Orthorhombic Hf2Ta2TeSe from first principles

This crystal was derived from HfTaSe (P4/nmm; itself a constructed crystal) by replacing 50% of the Se by Te in an ordered pattern.

Our DFT code relaxed the cell in r2SCAN+D3(BJ), with our DFT code's soft PAW datasets, plane waves to 500 eV, Gaussian smearing of 0.1 eV. That geometry also served for LDA (GPAW). A copy was also relaxed with the hybrid HSE06+D3(BJ) (our DFT code) and rVV10 (our DFT code).

Computing times, on virtual CPUs of a shared AMD EPYC server
Method | k-points | One run
r2SCAN+D3(BJ) (our DFT code) | 6×6×6 | 78 s on 2 CPUs
r2SCAN+D3(BJ) (VASP) | 6×6×6 | not given
rVV10 (our DFT code) | 6×6×6 | 94 s on 1 CPU
LDA (GPAW) | 6×6×6 | not given
r2SCAN-L (VASP) | 6×6×6 | not given
r2SCAN+SOC (our DFT code) | 6×6×6 | 1.8 min on 6 CPUs
HSE06+D3(BJ) (our DFT code) | 6×6×6 | 44 s on 16 CPUs
One run is the wall time to compute the 12-atom cell from scratch, at fixed geometry with those k-points, plus any analysis of its bands, orbitals and charges, which differs between methods.

HSE06+D3(BJ) (our DFT code): In tests on layered crystals, this functional made a layer's own lattice about 1% too small, and put the layers about 3% too close. HSE06+D3(BJ) tends to make a metal's bands too wide and its moments too large, so a GGA is often nearer to measurement. The density of states is a broadened average over interpolated bands, and can be 20% or more from the value at the Fermi level itself. The k-mesh alone can make changes of about 3% in the density of states, so its trend here is hardly resolved.

The crystal is orthorhombic (Imma). Its primitive cell in POSCAR format:
Hf2Ta2TeSe
1.0
-3.5314 3.5314 0
-3.5275 -3.5275 0
3.5295 -0.0019 10.5042
Se Te Hf Ta
2 2 4 4
Direct
0.0848 0.0848 0.6697
0.4152 0.9152 0.3303
0.566 0.566 0.6321
0.934 0.434 0.3679
0.8653 0.8653 0.2306
0.3642 0.3642 0.2285
0.6347 0.1347 0.7694
0.1358 0.6358 0.7715
0.2173 0.2173 0.9347
0.7145 0.7145 0.929
0.2827 0.7827 0.0653
0.7855 0.2855 0.071

Its r2SCAN+D3(BJ) energy of mixing from HfTaSe and HfTaTe in the P4/nmm structure is +4 meV/atom.

Method | Formation energy (eV/atom) | Volume per atom (Å³) | Density of states within 0.4 eV of E_F (states/eV per atom)
r2SCAN+D3(BJ) | −0.691 | 21.81 | 0.55
HSE06+D3(BJ) | −0.731 | 20.10 | 0.45
rVV10 | −0.536 | 22.74 | 0.63
LDA | n/a | n/a | 0.63

It has no band gap in r2SCAN+D3(BJ), and the states at the Fermi level are mainly Ta d and Hf d. It has none in HSE06+D3(BJ) either.